Relaxed surfaces of KBaHgSb (P4/nmm)

Miller indices refer to the conventional cell with roughly a = 5.9 Å, c = 8.3 Å. A slab's termination, or an adsorbate's site, needn't be the most stable one. Unless it was free, the lattice is the bulk crystal's, which may come from another functional.

A (101) slab (6 Ba, 6 Hg, 6 K and 6 Sb atoms), relaxed in r2SCAN:
24
Lattice="5.9266 0 0 0 10.2667 0 0 0 30.3633" pbc="T T F"
Hg 1.482 0.806 8.049
Ba 4.445 2.616 9.063
K 1.482 7.61 9.168
Sb 1.482 4.086 10.264
Sb 4.445 9.609 10.33
K 4.445 6.023 11.516
Ba 1.482 0.829 11.633
Hg 4.445 2.671 12.662
Hg 1.482 7.616 12.806
Ba 4.445 9.454 13.934
K 1.482 4.239 14.007
Sb 1.482 0.709 15.193
Sb 4.445 6.14 15.17
K 4.445 2.61 16.356
Ba 1.482 7.662 16.429
Hg 4.445 9.499 17.557
Hg 1.482 4.178 17.701
Ba 4.445 6.02 18.73
K 1.482 0.826 18.847
Sb 1.482 7.506 20.033
Sb 4.445 2.763 20.1
K 4.445 9.506 21.195
Ba 1.482 4.232 21.301
Hg 4.445 6.043 22.314

A (101) slab (6 Ba, 6 Hg, 6 K and 6 Sb atoms), relaxed in r2SCAN with the first 8 atoms held:
24
Lattice="5.9266 0 0 0 10.2667 0 0 0 29.1309" pbc="T T F"
K 1.482 4.28 12.739
Ba 4.445 9.413 12.739
Sb 1.482 0.757 13.878
Sb 4.445 6.091 14.02
K 4.445 2.569 15.159
Ba 1.482 7.702 15.159
Hg 1.482 4.249 16.346
Hg 4.445 9.446 16.391
Ba 4.445 2.614 7.963
K 1.482 7.618 7.958
Sb 1.482 4.108 8.98
Sb 4.445 9.572 9.141
Ba 1.482 0.836 10.34
K 4.445 6.002 10.32
Hg 4.445 2.612 11.504
Hg 1.482 7.663 11.517
K 1.482 0.863 17.532
Ba 4.445 5.993 17.539
Sb 1.482 7.551 18.768
Sb 4.445 2.72 18.877
K 4.445 9.471 20.01
Ba 1.482 4.208 20.057
Hg 1.482 0.769 21.057
Hg 4.445 6.027 21.106

A (100) slab (6 Ba, 6 Hg, 6 K and 6 Sb atoms), relaxed in r2SCAN:
24
Lattice="5.9266 0 0 0 8.3834 0 0 0 30.6164" pbc="T T F"
Ba 1.482 4.343 7.809
K 1.482 8.336 7.897
Hg 4.445 2.212 7.984
Sb 4.445 6.119 8.156
Sb 1.482 2.268 10.641
Hg 1.482 6.272 10.753
K 4.445 0.025 10.936
Ba 4.445 4.203 11.014
K 1.482 0.007 13.686
Ba 1.482 4.185 13.735
Hg 4.445 2.045 14.011
Sb 4.445 6.185 13.999
Sb 1.482 2.199 16.617
Hg 1.482 6.339 16.606
Ba 4.445 4.198 16.881
K 4.445 8.376 16.93
Ba 1.482 4.18 19.602
K 1.482 8.358 19.68
Hg 4.445 2.111 19.863
Sb 4.445 6.115 19.975
Sb 1.482 2.264 22.461
Hg 1.482 6.172 22.632
K 4.445 0.047 22.719
Ba 4.445 4.041 22.808

A (001) slab (4 Ba, 4 Hg, 4 K and 4 Sb atoms), relaxed in r2SCAN:
16
Lattice="5.9266 0 0 0 5.9266 0 0 0 32.5668" pbc="T T F"
K 4.445 1.482 8.241
Hg 4.445 4.445 10.081
Sb 1.482 1.482 10.156
Ba 1.482 4.445 11.998
Ba 4.445 1.482 12.185
Sb 4.445 4.445 14.056
Hg 1.482 1.482 14.229
K 1.482 4.445 16.24
K 4.445 1.482 16.327
Hg 4.445 4.445 18.338
Sb 1.482 1.482 18.511
Ba 1.482 4.445 20.382
Ba 4.445 1.482 20.568
Sb 4.445 4.445 22.41
Hg 1.482 1.482 22.485
K 1.482 4.445 24.325

A (201) slab (8 Ba, 8 Hg, 8 K and 8 Sb atoms), relaxed in r2SCAN with the first 12 atoms held:
32
Lattice="5.9266 0 0 0 17.7834 0 0 0 26.9755" pbc="T T F"
Sb 4.445 8.515 11.433
Ba 4.445 1.483 12.091
Ba 1.482 10.375 12.091
Sb 1.482 3.343 12.748
Hg 4.445 12.388 12.802
K 4.445 5.435 13.488
K 1.482 14.327 13.488
Hg 1.482 7.374 14.173
Sb 4.445 16.419 14.227
Ba 1.482 0.496 14.885
Ba 4.445 9.387 14.885
Sb 1.482 11.248 15.542
K 1.482 16.087 7.936
Hg 1.482 9.387 8.655
Sb 4.445 0.506 8.772
Ba 1.482 2.24 9.199
Ba 4.445 11.35 9.268
Sb 1.482 13.088 9.921
Hg 4.445 4.347 10.011
K 4.445 15.257 10.739
K 1.482 6.458 10.751
Hg 1.482 17.245 11.347
Hg 4.445 2.518 15.628
K 1.482 4.505 16.236
K 4.445 13.304 16.224
Hg 1.482 15.415 16.965
Sb 4.445 6.674 17.055
Ba 1.482 8.412 17.707
Ba 4.445 17.523 17.776
Sb 1.482 1.473 18.204
Hg 4.445 10.375 18.321
K 4.445 3.675 19.04
